Relaxed structures: P21/c MoO2(010) on P-3m1 ZrS2(0001)

3 cells of MoO2(010) on 7 of ZrS2(0001), with [201] along [5-4-10]; the film is strained by +1.8% and −0.4% in the plane and −0.8% along its normal. The learned potential PET-MAD placed the film on the substrate, for up to three pairs of terminations. DFT then relaxed up to 6 Å on each side of the interface, with the rest of the substrate held and the rest of the film rigid, and the same atoms of each slab alone.

The interface (30 Mo, 60 O, 56 S and 28 Zr atoms), relaxed in r2SCAN+rVV10:
174
Lattice="-1.8389 9.5554 0 -7.3558 -6.3703 0 0 0 50.4" pbc="T T F"
S -7.357 -2.131 7.512
S -3.679 -2.131 7.512
S -5.518 1.054 7.512
S -1.84 1.054 7.512
S -7.357 4.239 7.512
S -3.679 4.239 7.512
S -1.84 7.425 7.512
Zr -5.521 -3.198 8.951
Zr -7.359 -0.012 8.951
Zr -3.682 -0.012 8.951
Zr -5.521 3.173 8.951
Zr -1.843 3.173 8.951
Zr -3.682 6.358 8.951
Zr -1.843 9.543 8.951
S -7.356 -4.251 10.384
S -5.517 -1.066 10.384
S -1.839 -1.066 10.384
S -7.356 2.119 10.384
S -3.678 2.119 10.384
S -5.517 5.305 10.384
S -1.839 5.305 10.384
S -7.356 -2.123 13.306
S -3.678 -2.123 13.306
S -5.517 1.062 13.306
S -1.839 1.062 13.306
S -7.356 4.247 13.306
S -3.678 4.247 13.306
S -1.839 7.432 13.306
Zr -5.517 -3.185 14.747
Zr -7.356 0 14.747
Zr -3.678 0 14.747
Zr 0 0 14.747
Zr -5.517 3.185 14.747
Zr -1.839 3.185 14.747
Zr -3.678 6.37 14.747
S -7.356 -4.247 16.188
S -5.517 -1.062 16.188
S -1.839 -1.062 16.188
S -7.356 2.123 16.188
S -3.678 2.123 16.188
S -5.517 5.309 16.188
S -1.839 5.309 16.188
S -7.356 -2.123 19.163
S -3.678 -2.123 19.163
S -5.517 1.062 19.163
S -1.839 1.062 19.163
S -7.356 4.247 19.163
S -3.678 4.247 19.163
S -1.839 7.432 19.163
Zr -5.517 -3.185 20.604
Zr -7.356 0 20.604
Zr -3.678 0 20.604
Zr 0 0 20.604
Zr -5.517 3.185 20.604
Zr -1.839 3.185 20.604
Zr -3.678 6.37 20.604
S -7.356 -4.247 22.045
S -5.517 -1.062 22.045
S -1.839 -1.062 22.045
S -7.356 2.123 22.045
S -3.678 2.123 22.045
S -5.517 5.309 22.045
S -1.839 5.309 22.045
S -7.394 -2.119 25.022
S -3.66 -2.108 24.99
S -5.515 1.059 25.031
S -1.839 1.078 25.046
S -7.36 4.219 24.999
S -3.662 4.221 25.037
S -1.829 7.428 25.019
Zr -5.517 -3.186 26.383
Zr -3.677 6.36 26.435
Zr -7.351 -0.002 26.474
Zr -3.675 -0.006 26.464
Zr -5.52 3.184 26.464
Zr -1.835 3.182 26.521
Zr -1.84 9.549 26.463
S -5.539 5.324 27.849
S -7.32 -4.246 27.906
S -5.499 -1.097 27.871
S -1.836 -1.083 27.898
S -7.358 2.118 27.913
S -1.846 5.321 27.935
S -3.692 2.113 27.952
O -6.686 -0.459 30.563
O -1.116 0.581 30.555
O -4.736 4.8 30.571
O -2.905 -1.864 31.017
O -6.568 2.394 31.026
O -1.079 3.462 31.028
Mo -7.144 -1.769 31.819
Mo -1.613 -0.717 31.81
Mo -5.276 3.526 31.823
Mo -6.42 0.756 32.004
Mo -0.9 1.815 31.985
Mo -4.565 6.057 31.989
O -6.656 -3.619 32.679
O -4.815 1.681 32.698
O -2.976 6.994 32.697
O -5.632 -0.864 32.868
O -0.114 0.2 32.871
O -3.785 4.445 32.89
O -2.843 -0.369 33.242
O -6.519 3.882 33.245
O -4.004 -3.054 33.293
O -7.69 1.202 33.301
O -2.166 2.256 33.299
O -1.006 4.946 33.252
Mo -5.448 -4.162 34.285
Mo -4.32 -1.224 34.321
Mo -3.609 1.139 34.289
Mo -8.001 3.032 34.322
Mo -2.483 4.085 34.33
Mo -1.775 6.454 34.296
O -5.8 -2.338 35.219
O -3.958 2.966 35.226
O -2.123 8.281 35.222
O -6.9 -5.013 35.352
O -5.06 0.287 35.353
O -3.221 5.598 35.359
O -3.041 -1.812 35.736
O -7.824 -0.238 35.664
O -2.304 0.823 35.659
O -6.721 2.437 35.736
O -1.201 3.496 35.739
O -5.984 5.071 35.659
Mo -7.063 -1.767 36.668
Mo -1.547 -0.705 36.668
Mo -6.407 0.636 36.745
Mo -0.89 1.697 36.745
Mo -5.224 3.542 36.668
Mo -4.568 5.944 36.745
O -6.771 -3.565 37.701
O -4.932 1.744 37.701
O -3.093 7.052 37.701
O -5.678 -0.894 37.79
O -0.162 0.168 37.79
O -3.84 4.415 37.79
O -2.9 -0.359 38.062
O -6.577 3.888 38.062
O -1.061 4.949 38.062
O -4.005 -3.044 38.183
O -7.683 1.203 38.183
O -2.166 2.265 38.183
Mo -5.477 -4.147 39.068
Mo -4.335 -1.225 39.129
Mo -3.638 1.161 39.068
Mo -8.013 3.021 39.129
Mo -2.496 4.083 39.129
Mo -1.799 6.47 39.068
O -6.888 -5.024 40.231
O -5.783 -2.329 40.153
O -5.049 0.285 40.231
O -3.944 2.98 40.153
O -3.21 5.593 40.231
O -2.105 8.288 40.153
O -7.847 -0.247 40.56
O -2.33 0.815 40.56
O -6.008 5.062 40.56
O -3.123 -1.788 40.654
O -6.801 2.459 40.654
O -1.284 3.521 40.654
Mo -7.068 -1.868 41.43
Mo -1.551 -0.806 41.43
Mo -5.229 3.441 41.43
Mo -6.336 0.629 41.535
Mo -0.82 1.691 41.535
Mo -4.497 5.938 41.535
O -7.114 -3.427 42.557
O -5.275 1.881 42.557
O -3.437 7.19 42.557
O -6.669 -0.676 42.873
O -1.152 0.385 42.873
O -4.83 4.632 42.873

The strained slab of P21/c MoO2(010) alone (30 Mo and 60 O atoms), relaxed in r2SCAN+rVV10:
90
Lattice="-1.8389 9.5554 0 -7.3558 -6.3703 0 0 0 25.6" pbc="T T F"
O -2.496 -2.065 6.795
O -7.031 -0.431 6.768
O -1.515 0.631 6.768
O -6.174 2.182 6.795
O -0.657 3.244 6.795
O -5.192 4.878 6.768
Mo -7.13 -1.904 8.024
Mo -1.613 -0.842 8.024
Mo -5.291 3.404 8.024
Mo -6.337 0.765 8.096
Mo -0.82 1.827 8.096
Mo -4.498 6.074 8.096
O -6.513 -3.679 8.739
O -4.674 1.63 8.739
O -2.835 6.938 8.739
O -7.381 -6.227 8.78
O -5.542 -0.918 8.78
O -3.703 4.39 8.78
O -2.832 -0.428 9.328
O -6.51 3.818 9.328
O -0.993 4.88 9.328
O -3.935 -3.033 9.394
O -7.613 1.214 9.394
O -2.096 2.276 9.394
Mo -5.442 -4.192 10.381
Mo -4.326 -1.236 10.431
Mo -3.603 1.116 10.381
Mo -8.004 3.011 10.431
Mo -2.487 4.073 10.431
Mo -1.765 6.425 10.381
O -5.817 -2.335 11.294
O -3.978 2.974 11.294
O -2.139 8.282 11.294
O -6.922 -5.016 11.413
O -5.084 0.292 11.413
O -3.245 5.601 11.413
O -3.057 -1.797 11.831
O -7.828 -0.235 11.751
O -2.311 0.826 11.751
O -6.735 2.45 11.831
O -1.218 3.512 11.831
O -5.989 5.073 11.751
Mo -7.064 -1.768 12.759
Mo -1.547 -0.707 12.759
Mo -6.407 0.634 12.836
Mo -0.89 1.696 12.836
Mo -5.225 3.54 12.759
Mo -4.568 5.942 12.836
O -6.771 -3.567 13.792
O -4.932 1.742 13.792
O -3.094 7.051 13.792
O -5.679 -0.895 13.881
O -0.162 0.166 13.881
O -3.84 4.413 13.881
O -2.9 -0.361 14.153
O -6.578 3.886 14.153
O -1.061 4.948 14.153
O -4.005 -3.045 14.274
O -7.683 1.202 14.274
O -2.166 2.263 14.274
Mo -5.477 -4.149 15.159
Mo -4.335 -1.227 15.22
Mo -3.638 1.159 15.159
Mo -8.013 3.02 15.22
Mo -2.497 4.081 15.22
Mo -1.799 6.468 15.159
O -5.783 -2.331 16.244
O -3.944 2.978 16.244
O -2.105 8.287 16.244
O -6.888 -5.026 16.322
O -5.049 0.283 16.322
O -3.21 5.592 16.322
O -3.123 -1.79 16.745
O -7.847 -0.249 16.651
O -2.33 0.813 16.651
O -6.801 2.457 16.745
O -1.285 3.519 16.745
O -6.008 5.06 16.651
Mo -7.068 -1.87 17.521
Mo -1.551 -0.808 17.521
Mo -5.229 3.439 17.521
Mo -6.337 0.628 17.626
Mo -0.82 1.689 17.626
Mo -4.498 5.936 17.626
O -7.115 -3.429 18.648
O -5.276 1.879 18.648
O -3.437 7.188 18.648
O -6.669 -0.678 18.964
O -1.153 0.384 18.964
O -4.83 4.63 18.964
